Relaxed structures: amorphous B57Si24N13H6 at 2.046 g/cm³

A learned potential made each cell by melting and quenching, and DFT then relaxed it at 0 K.

A cell of the glass, at a fixed density (B60H6N14Si25), relaxed in r2SCAN+rVV10:
105
Lattice="10.8017 0 0 0 10.8017 0 0 0 10.8017" pbc="T T T"
Si 9.521 4.325 0.335
B 3.395 5.563 0.372
Si 7.267 0.207 0.476
B 7.595 3.44 0.47
Si 4.929 10.49 0.586
B 5.048 5.044 0.812
B 4.593 6.77 0.825
Si 7.384 8.734 0.785
Si 2.483 8.886 0.867
B 1.138 0.82 0.975
Si 0.479 5.818 0.991
B 10.457 1.712 1.213
H 10.066 9.812 1.256
Si 2.986 3.675 1.367
B 7.83 4.747 1.514
B 3.006 7.067 1.472
B 1.243 2.432 1.709
Si 4.145 1.558 1.763
B 2.285 5.565 1.827
B 10.661 10.606 1.927
B 5.638 6.11 2.074
B 1.689 10.322 2.08
B 2.287 1.152 2.245
B 7.297 3.205 2.153
Si 5.544 9.132 2.439
Si 7.634 1.237 2.464
B 4.95 4.481 2.495
B 7.324 6.053 2.47
B 9.611 1.213 2.636
B 4.421 7.406 2.556
Si 8.309 7.804 2.701
B 10.638 2.673 2.757
Si 10.347 6.562 2.998
B 3.277 4.739 3.164
B 6.133 3.557 3.349
B 7.726 4.487 3.295
B 0.813 9.861 3.509
B 4.967 1.197 3.611
B 1.348 1.986 3.596
B 6.215 5.342 3.6
B 4.549 5.949 3.6
B 2.181 0.215 3.721
Si 9.745 4.284 3.727
B 10.097 10.708 3.695
B 6.594 0.854 4.05
B 10.445 1.585 4.119
B 5.486 10.226 4.133
Si 0.839 8.015 4.313
Si 3.217 7.708 4.418
Si 8.622 9.512 4.431
B 3.731 0.202 4.515
Si 2.764 3.22 4.452
B 5.793 2.335 4.637
B 0.711 0.371 4.72
B 6.553 4.235 4.899
B 4.162 1.877 5.04
B 5.564 5.649 5.133
B 4.255 9.424 5.125
Si 3.5 5.464 5.34
N 9.705 3.733 5.431
B 7.099 10.507 5.361
B 7.156 1.614 5.492
B 10.024 2.288 5.556
B 9.222 8.03 5.617
B 5.824 9.17 5.661
N 10.668 7.865 5.846
Si 8.053 3.421 5.885
Si 6.398 7.263 6.034
N 8.192 7.195 6.273
B 4.035 0.719 6.353
B 5.5 1.964 6.424
B 0.41 0.516 6.47
N 10.151 1.447 6.824
B 4.675 9.828 6.873
B 7.053 0.825 6.972
B 6.459 10.006 7.037
B 2.605 0.549 7.071
H 5.393 2.955 7.08
B 0.165 7.452 7.198
B 8.703 6.364 7.316
B 5.393 0.51 7.529
N 1.525 10.72 7.526
N 8.149 3.329 7.625
N 5.672 7.151 7.77
H 7.082 9.368 7.836
N 9.997 6.628 7.887
N 3.883 9.022 7.887
Si 8.71 1.708 7.975
N 1.23 7.873 8.046
Si 2.229 9.223 8.341
Si 8.119 4.808 8.423
B 4.842 8.138 8.52
B 6.038 6.146 8.592
H 5.094 0.698 8.669
B 10.246 6.092 9.22
N 6.56 5.118 9.289
B 1.182 7.675 9.515
N 9.362 5.021 9.594
H 3.005 5.581 10.036
N 1.948 8.823 10.025
N 0.422 6.626 10.158
Si 8.893 1.862 10.466
Si 5.318 8.251 10.489
H 1.478 0.631 10.645
B 6.327 4.513 10.624

A cell of the glass, at a fixed density (B59H6N13Si25), relaxed in r2SCAN+rVV10:
103
Lattice="10.7439 0 0 0 10.7439 0 0 0 10.7439" pbc="T T T"
B 7.539 6.609 0.08
B 3.384 0.382 0.154
B 3.628 8.161 0.164
B 2.571 9.567 0.344
B 4.382 9.722 0.426
Si 10.034 4.517 0.468
N 10.601 9.551 0.485
N 10.188 2.828 0.591
B 0.092 0.221 0.686
B 5.84 4.201 1.044
B 7.415 4.885 0.976
H 3.361 1.151 1.068
Si 3.84 4.66 1.408
N 0.172 7.258 1.414
H 2.024 9.525 1.402
H 5.082 9.797 1.4
B 10.671 8.668 1.612
B 9.803 2.07 1.779
N 10.318 0.755 1.887
Si 3.921 6.962 1.904
Si 6.214 6.318 1.957
N 9.993 5.05 2.097
B 10.242 6.41 2.405
Si 8.549 4.23 2.615
N 8.93 2.54 2.828
Si 5.223 3.372 2.85
N 10.397 9.246 2.886
B 10.024 10.639 2.989
Si 4.394 1.233 3.664
N 9.736 6.992 3.653
B 6.683 6.167 4.017
B 10.104 8.367 3.967
N 9.335 0.406 4.15
B 8.738 1.764 4.076
B 7.872 4.89 4.252
H 7.285 8.729 4.261
B 6.143 4.412 4.393
B 8.613 6.449 4.435
B 7.268 7.656 4.785
Si 3.643 6.827 4.937
N 8.016 2.306 5.224
Si 5.553 10.628 5.232
N 10.045 8.97 5.267
B 9.409 10.285 5.325
B 7.434 3.66 5.371
B 5.223 5.556 5.366
H 1.059 0.733 5.609
Si 4.093 2.404 5.688
Si 9.074 5.039 6.004
B 6.332 6.852 6.023
B 8.213 7.074 6.03
B 5.834 3.989 6.148
Si 5 8.458 6.097
H 2.656 9.643 6.206
B 8.006 1.646 6.529
B 8.677 0.069 6.727
B 2.441 3.018 6.67
Si 10.361 8.082 6.744
B 6.853 0.261 6.79
Si 1.812 6.83 6.752
Si 1.195 1.48 6.891
B 5.161 0.939 7.07
B 7.403 4.418 7.145
B 5.795 5.549 7.086
B 7.474 6.118 7.174
B 5.214 2.687 7.3
B 2.835 9.662 7.396
B 8.485 7.468 7.675
Si 9.728 1.538 7.798
B 6.605 1.739 7.764
Si 7.565 9.338 7.758
B 8.028 2.816 7.929
Si 2.263 4.56 7.922
B 4.085 0.01 8.046
B 4.253 8.841 8.002
B 2.279 0.335 8.195
B 2.572 8.129 8.168
B 10.686 9.393 8.234
B 9.213 10.423 8.439
Si 4.467 5.659 8.725
B 1.551 9.516 8.719
Si 4.041 2.999 8.959
B 7.699 4.068 9.005
B 3.835 7.573 9.228
B 3.425 1.058 9.303
B 7.044 2.542 9.319
Si 9.289 6.871 9.436
B 1.206 3.946 9.651
B 7.915 10.05 9.656
Si 6.591 0.708 9.795
B 4.949 8.826 9.773
B 4.748 10.734 9.8
B 1.941 0.262 9.902
B 2.191 8.086 9.885
Si 9.63 9.135 9.948
Si 6.855 8.31 9.992
B 8.314 5.119 10.222
B 6.526 3.913 10.273
B 4.794 4.297 10.322
N 0.784 1.014 10.448
B 0.503 2.425 10.409
N 0.804 5.039 10.485
Si 0.72 6.805 10.51

A cell of the glass, at a fixed density (B59H7N14Si25), relaxed in r2SCAN+rVV10:
105
Lattice="10.7789 0 0 0 10.7789 0 0 0 10.7789" pbc="T T T"
Si 0.44 2.071 0.055
Si 5.278 0.263 0.39
B 8.604 5.206 0.4
N 3.316 6.934 0.398
B 8.105 6.888 0.422
N 2.392 9.258 0.449
B 9.837 6.492 0.484
Si 2.943 0.146 0.648
H 2.704 3.284 0.641
B 4.113 5.85 0.926
B 3.197 8.228 1.045
B 7.117 9.968 1.133
B 6.656 1.879 1.155
B 8.03 0.678 1.261
H 10.527 6.63 1.443
B 6.115 3.446 1.455
H 7.407 7.034 1.491
B 10.719 1.946 1.897
Si 8.033 4.125 2.034
B 6.471 0.468 2.099
B 9.298 1.067 2.278
N 4.054 5.481 2.29
Si 6.836 8.364 2.251
B 2.699 0.999 2.461
H 0.637 4.383 2.62
B 9.412 2.775 2.755
Si 4.423 8.539 2.837
B 1.445 1.958 2.888
Si 0.145 0.07 3.03
B 0.33 3.283 2.97
Si 4.972 4.136 3.024
H 0.28 7.657 3.204
B 3.6 5.983 3.542
B 6.218 0.577 3.808
B 9.223 1.356 3.945
B 3.367 0.85 3.955
N 3.759 7.318 4.016
Si 7.559 5.375 4.109
B 4.929 10.106 4.198
B 1.533 0.898 4.35
Si 10.215 7.117 4.304
Si 7.881 7.731 4.284
B 10.083 2.915 4.404
N 5.912 4.853 4.412
B 1.059 2.644 4.51
N 3.595 4.723 4.484
B 4.82 1.262 4.657
B 7.727 0.686 4.827
B 10.728 1.265 5.015
B 6.311 1.702 5.213
B 4.818 5.281 5.212
Si 6.75 9.654 5.297
Si 2.177 4.124 5.446
Si 9.285 4.456 5.411
B 3.868 7.472 5.487
Si 3.391 10.234 5.586
B 9.211 1.162 5.659
Si 0.584 5.894 5.817
N 4.54 6.368 6.181
N 3.309 8.612 6.206
Si 7.695 1.755 6.842
Si 4.795 1.386 6.872
N 3.257 0.495 6.969
B 10.173 4.982 7.081
B 2.694 3.549 7.442
H 7.142 5.984 7.534
Si 6.5 10.619 7.541
B 4.397 6.248 7.621
H 9.251 8.184 7.723
B 3.171 8.51 7.656
Si 0.401 3.459 7.8
B 4.259 3.025 7.873
B 2.628 0.121 8.204
N 3.709 7.359 8.307
N 2.44 9.518 8.444
B 4.285 4.744 8.528
B 9.547 5.701 8.493
B 7.799 6.144 8.521
B 9.062 7.408 8.619
B 10.324 2.164 9.027
N 2.837 5.102 9
B 3.102 2.513 9.055
Si 8.377 2.715 9.072
B 1.968 3.992 9.095
B 0.44 0.697 9.341
B 4.886 3.201 9.428
B 8.424 4.727 9.457
Si 2.671 6.699 9.548
N 1.103 7.386 9.496
B 10.473 6.806 9.626
B 7.593 7.526 9.657
Si 6.685 9.515 9.708
N 0.037 10.12 9.691
B 2.166 1.156 9.818
B 0.424 3.778 9.84
Si 1.406 9.046 9.769
B 10.078 5.11 10.12
B 7.2 5.795 10.154
B 9.531 9.634 10.217
B 9.246 7.927 10.322
B 2.195 2.932 10.4
B 7.572 1.491 10.45
B 5.865 2.436 10.542
B 8.172 10.572 10.575
Si 5.514 4.791 10.685

A cell of the glass, at a fixed density (B59H6N13Si25), relaxed in r2SCAN+rVV10:
103
Lattice="10.7439 0 0 0 10.7439 0 0 0 10.7439" pbc="T T T"
B 3.664 10.556 0.043
B 3.043 2.833 0.067
B 1.428 3.747 0.329
B 5.846 1.745 0.452
B 4.672 3.501 0.468
B 7.451 4.822 0.495
B 5.716 8.144 0.528
B 1.953 10.686 0.583
B 9.05 3.963 0.826
B 2.896 9.133 0.839
B 3.08 1.324 0.889
B 4.709 0.617 1.148
Si 3.019 4.679 1.241
B 4.638 9.527 1.206
B 8.735 2.32 1.278
B 6.126 3.569 1.285
Si 7.291 6.746 1.315
Si 9.71 7.25 1.326
B 7.058 2.058 1.68
Si 0.029 4.408 1.735
B 9.371 0.033 1.763
N 9.683 1.418 1.956
B 7.73 3.667 1.951
B 2.082 9.91 2.08
B 1.953 0.843 2.251
N 10.601 6.051 2.283
Si 6.148 8.572 2.516
B 3.505 9.078 2.541
B 3.681 1.217 2.56
Si 4.817 4.45 2.737
B 4.756 10.493 2.709
B 9.773 8.59 2.812
N 9.391 9.948 2.914
Si 0.272 1.775 3.013
H 7.883 4.072 3.068
H 3.526 8.042 3.122
N 0.294 3.507 3.218
Si 6.355 1.078 3.289
Si 6.068 6.405 3.322
B 2.996 10.567 3.388
B 10.491 6.42 3.685
Si 4.541 2.474 3.852
N 10.118 7.815 3.965
Si 9.089 0.047 4.407
N 10.421 1.127 4.531
B 0.164 4.068 4.55
H 2.712 10.536 4.545
N 7.479 0.757 4.607
H 6.745 6.139 4.632
N 10.596 5.487 4.772
B 9.68 8.244 5.276
N 9.049 9.532 5.556
B 10.678 1.828 5.748
N 0.322 3.213 5.729
B 6.778 0.719 5.877
Si 4.986 1.889 6.02
B 10.148 5.948 6.087
N 9.697 7.291 6.337
B 8.195 9.597 6.713
H 10.428 1.301 6.799
B 0.22 3.821 7.039
N 7.177 10.601 6.959
N 10.194 5.036 7.168
Si 3.275 1.315 7.491
Si 2.893 6.938 7.459
Si 4.878 3.687 7.598
Si 8.72 7.902 7.648
B 4.157 5.497 8.007
H 8.504 2.337 8.066
B 2.077 0.068 8.154
B 0.795 3.43 8.549
B 4.927 6.948 8.538
Si 6.304 10.726 8.519
Si 6.973 6.852 8.614
B 1.185 9.615 8.728
Si 4.063 10.185 8.838
B 6.424 3.487 8.856
Si 10.066 5.158 8.888
B 2.014 8.104 8.903
B 3.799 8.236 8.949
B 3.564 2.654 8.988
B 7.983 2.703 9.086
B 2.874 5.353 9.168
Si 10.039 9.479 9.165
B 2.277 3.667 9.321
B 6.509 1.769 9.475
B 7.155 5.004 9.473
B 5.119 2.75 9.671
B 1.216 4.889 9.714
B 4.571 5.658 9.764
B 1.774 6.614 9.77
B 1.02 0.204 9.897
B 8.65 4.259 9.912
Si 10.537 7.21 9.87
Si 6.97 8.915 9.943
Si 0.289 2.129 9.967
B 5.728 4.423 10.229
B 4.56 7.309 10.3
B 9.124 2.666 10.376
B 2.896 7.86 10.485
B 7.75 1.498 10.699
B 3.242 6.202 10.732
Si 8.574 10.356 10.726

A cell of the glass, at a fixed density (B60H6N14Si25), relaxed in r2SCAN+rVV10:
105
Lattice="10.8017 0 0 0 10.8017 0 0 0 10.8017" pbc="T T T"
Si 10.698 1.46 0.036
B 9.137 6.182 0.065
Si 3.786 6.672 0.162
B 7.377 6.193 0.284
Si 8.768 9.311 0.423
B 1.714 9.242 0.608
H 9.834 6.205 1.04
B 1.637 6.735 1.015
Si 7.687 3.795 1.379
N 4.677 0.604 1.543
N 6.053 3.068 1.535
H 9.852 1.764 1.6
B 8.554 2.013 1.742
Si 2.922 3.937 1.792
B 5.009 4.025 1.801
B 2.758 5.975 1.806
B 6.811 5.787 1.945
N 7.697 0.921 1.96
B 2.241 9.876 2.057
B 8.435 10.43 2.065
Si 6.008 1.491 2.235
N 5.371 5.361 2.215
H 10.422 8.061 2.289
B 3.707 10.786 2.433
B 4.27 6.209 2.738
H 2.296 3.321 2.997
N 1.355 9.927 3.179
N 9.321 10.257 3.166
Si 10.655 9.102 3.301
Si 7.794 6.061 3.682
N 4.14 7.064 3.816
N 3.73 0.243 3.887
N 5.813 1.615 3.989
B 9.24 0.321 4.316
B 4.531 1.263 4.583
Si 2.353 10.237 4.557
B 3.738 7.882 4.806
N 8.116 0.977 4.866
B 8.169 4.591 4.941
N 10.555 8.441 4.876
B 6.915 1.771 4.958
H 2.034 3.502 5.121
Si 9.022 7.587 5.16
N 2.57 8.642 5.26
B 6.649 5.026 5.488
Si 10.667 0.816 5.587
N 1.523 0.47 5.651
B 7.44 3.475 5.937
B 3.973 1.94 6.049
B 2.536 3.073 6.114
B 9.165 3.944 6.107
Si 1.037 8.153 6.058
B 5.185 4.823 6.211
Si 5.41 8.197 6.31
Si 9.976 5.888 6.374
N 0.864 6.409 6.405
Si 7.894 0.282 6.482
B 2.368 1.357 6.534
B 4.102 3.617 6.716
B 6.145 6.163 6.692
Si 7.684 8.725 6.789
B 6.765 2.143 6.978
Si 10.288 2.587 7.011
B 3.888 0.852 7.46
B 5.024 2.258 7.506
B 1.494 2.587 7.513
Si 4.338 6.32 7.479
B 8.13 3.254 7.572
B 2.554 3.992 7.664
Si 2.002 5.982 7.691
B 8.489 1.613 7.835
Si 4.504 9.688 7.943
B 1.058 8.965 7.98
B 7.204 6.045 8.11
B 8.951 6.002 8.06
B 2.31 1.173 8.256
B 4.03 3.48 8.55
B 8.089 7.528 8.496
B 8.088 4.579 8.684
B 2.719 9.123 8.702
B 1.646 10.543 8.837
B 3.924 1.778 9.004
B 2.445 2.798 8.982
B 1.746 7.615 8.972
B 0 9.911 9.107
Si 9.171 0.386 9.228
B 9.588 7.018 9.318
B 0.076 8.097 9.272
H 10.627 4.593 9.442
Si 4.78 5.06 9.502
B 9.577 5.197 9.476
B 6.785 7.007 9.562
B 6.733 5.282 9.655
B 5.816 10.081 9.71
B 7.418 10.244 9.863
B 2.699 10.072 10.211
B 8.238 7.6 10.309
Si 5.458 8.229 10.288
B 2.705 8.306 10.254
Si 4.365 0.429 10.54
B 8.179 4.711 10.47
B 1 10.553 10.485
B 1.066 7.752 10.683
B 10.784 9.167 10.719
Si 1.655 3.018 10.79

A cell of the glass, at a fixed density (B59H6N13Si25), relaxed in r2SCAN+rVV10:
103
Lattice="10.7439 0 0 0 10.7439 0 0 0 10.7439" pbc="T T T"
B 4.616 9.741 0.352
B 9.666 4.793 0.531
B 9.564 3.01 0.728
B 0.403 3.963 0.919
Si 8.087 8.339 1.307
B 2.892 7.455 1.371
N 0.87 1.121 1.54
Si 6.521 3.998 1.514
B 4.378 6.386 1.511
B 0.249 2.446 1.634
Si 5.745 8.427 1.557
B 8.478 4.125 1.674
Si 3.177 4.574 1.681
B 1.746 6.171 1.724
B 3.533 9.174 1.654
B 0.149 5.417 1.926
Si 8.975 6.118 1.869
Si 5.477 1.993 2.034
B 1.097 0.196 2.612
B 4.184 7.695 2.571
Si 9.39 2.676 2.71
B 5.164 5.029 2.671
B 2.432 9.867 2.734
B 0.413 3.769 2.827
B 4.179 3.394 2.947
B 9.556 4.628 3.118
N 8.793 1.302 3.486
Si 7.039 1.364 3.656
N 0.313 0.011 3.838
H 4.562 0.038 3.883
N 2.362 9.349 4.084
B 9.68 0.316 4.189
B 1.315 3.843 4.225
B 3.117 3.938 4.275
B 4.852 4.201 4.329
Si 6.246 5.765 4.42
Si 3.614 8.132 4.457
Si 8.392 4.911 4.623
B 5.365 10.2 4.556
N 6.713 10.692 4.558
B 1.114 9.827 4.702
Si 6.525 3.221 5.013
B 2.101 5.049 5.131
N 5.031 8.993 5.248
N 9.116 10.382 5.343
B 2.926 6.568 5.509
B 7.687 10.214 5.526
B 3.729 4.883 5.611
N 0.667 9.487 6.027
Si 0.854 3.02 6.132
H 0.874 1.525 6.23
B 6.038 8.574 6.225
B 9.02 5.235 6.41
B 10.06 9.893 6.373
B 1.485 5.838 6.575
N 7.135 9.455 6.63
Si 6.027 6.621 6.665
H 9.088 7.753 6.72
B 2.382 4.165 6.793
B 4.128 6.115 6.852
H 3.017 9.88 6.985
B 10.028 3.972 7.109
B 10.61 5.688 7.112
B 2.613 7.062 7.112
Si 1.878 8.956 7.241
Si 6.675 2.662 7.284
B 9.176 6.723 7.292
B 8.206 4.001 7.404
B 3.927 4.436 7.354
B 7.693 5.73 7.468
N 9.616 9.997 7.75
B 2.855 5.65 7.998
B 4.996 3.393 8.08
Si 7.931 9.771 8.16
H 3.959 0.637 8.316
B 10.687 4.704 8.601
B 9.311 3.635 8.702
B 10.196 6.412 8.711
B 10.629 10.331 8.728
N 1.154 9.521 8.755
B 8.432 6.419 8.902
B 7.839 4.75 8.954
Si 7.199 1.039 9.067
H 0.162 7.218 9.221
B 3.748 1.332 9.267
B 4.539 2.85 9.617
N 10.484 0.646 9.699
B 9.386 5.17 9.687
B 2.965 5.64 9.678
Si 7.582 8.012 9.714
Si 9.258 1.948 9.799
Si 5.169 8.233 9.929
N 2.455 1.435 9.982
B 2.751 2.767 10.037
Si 1.399 4.429 10.009
Si 6.057 4.36 9.986
B 1.836 9.464 10.003
B 3.468 4.128 10.482
B 4.501 5.489 10.548
B 3.709 6.953 10.595
Si 1.166 0.48 10.7
Si 5.383 0.903 10.659
B 3.171 8.656 10.69
